Relaxed structures from a DFT study of the aqueous cleavage of the Si-Si bond of SiH2(OH)-Si(SiH3)2GeH3 (a cluster model of SiGe) by water; 3 further explicit waters

They can include metastable forms and fragments. Learned potentials proposed many of the starting structures.

The reactants' complex (1 Ge, 20 H, 5 O and 4 Si atoms, singlet), relaxed in B3LYP-D4 in a continuum of water:
30
pbc="F F F"
O 1.225 -1.046 -1.64
Si -0.271 -1.752 -1.49
Si -1.624 -0.666 0.09
Si -3.485 -2.026 0.524
Si -2.387 1.404 -0.702
Ge -0.409 -0.358 2.133
O 3.642 1.3 1.092
O 1.354 1.489 -2.372
O 1.609 2.755 0.01
O 2.945 -1.282 0.507
H 2.336 2.244 0.452
H -0.012 -3.147 -1.05
H -0.965 -1.793 -2.808
H -4.387 -1.369 1.508
H -3.058 -3.336 1.084
H -4.26 -2.281 -0.72
H -1.268 2.371 -0.836
H -3.034 1.246 -2.032
H -3.388 1.978 0.237
H 0.426 -1.616 2.457
H -1.38 -0.11 3.307
H 0.548 0.845 2.037
H 3.693 1.38 2.057
H 3.403 0.353 0.924
H 0.535 1.79 -2.795
H 1.263 -0.086 -1.935
H 1.411 1.998 -1.52
H 0.814 2.546 0.525
H 2.338 -1.214 -0.268
H 2.387 -1.619 1.225

The products' complex (1 Ge, 20 H, 5 O and 4 Si atoms, singlet), relaxed in B3LYP-D4 in a continuum of water:
30
pbc="F F F"
O 0.274 0.689 3.007
Si 0.996 -0.774 2.85
Si 0.719 0.45 -1.132
Si 2.349 -0.897 -2.14
Si -0.92 1.09 -2.68
Ge 1.714 2.393 -0.152
O -1.741 1.617 1.509
O -1.305 -2.663 0.325
O -0.062 -2.023 2.687
O -3.03 -0.475 0.323
H -0.439 1.005 2.385
H 1.94 -0.777 1.705
H 1.716 -1 4.122
H 3.379 -1.308 -1.15
H 3.024 -0.152 -3.237
H 1.738 -2.125 -2.717
H -0.304 1.828 -3.814
H -1.629 -0.099 -3.226
H -1.926 1.977 -2.036
H 2.74 2.012 0.933
H 2.441 3.211 -1.24
H 0.637 3.295 0.485
H -3.386 -0.336 -0.567
H -2.197 0.893 1.009
H -0.707 -2.71 -0.439
H -1.732 -3.534 0.365
H -1.433 2.244 0.838
H 0.05 -0.343 -0.072
H -0.468 -2.232 1.812
H -2.437 -1.257 0.248

An intermediate (1 Ge, 20 H, 5 O and 4 Si atoms, singlet), relaxed in B3LYP-D4 in a continuum of water:
30
pbc="F F F"
O -1.569 0.147 2.621
Si -2.023 -1.323 1.994
Si 1.1 -1.065 -0.448
Si 2.774 -2.102 0.833
Si 2.318 -0.85 -2.444
Ge 1.473 1.161 0.408
O -2.013 -1.307 0.335
O -2.284 2.401 1.086
O -1.018 1.503 -2.658
O -2.79 0.887 -0.903
H -0.618 0.349 2.676
H -1.105 -2.372 2.483
H -3.424 -1.514 2.404
H 2.971 -3.536 0.45
H 2.418 -2.133 2.287
H 4.144 -1.499 0.784
H 2.56 -2.175 -3.095
H 1.579 -0.043 -3.466
H 3.669 -0.21 -2.347
H 1.061 1.287 1.907
H 2.925 1.726 0.364
H 0.617 2.253 -0.305
H -2.555 -0.006 -0.493
H -1.075 -1.37 -0.058
H -2.055 1.7 1.739
H -1.442 2.851 0.905
H -0.656 0.748 -3.151
H -0.268 1.837 -2.135
H -2.62 1.568 -0.14
H -2.093 1.085 -1.631
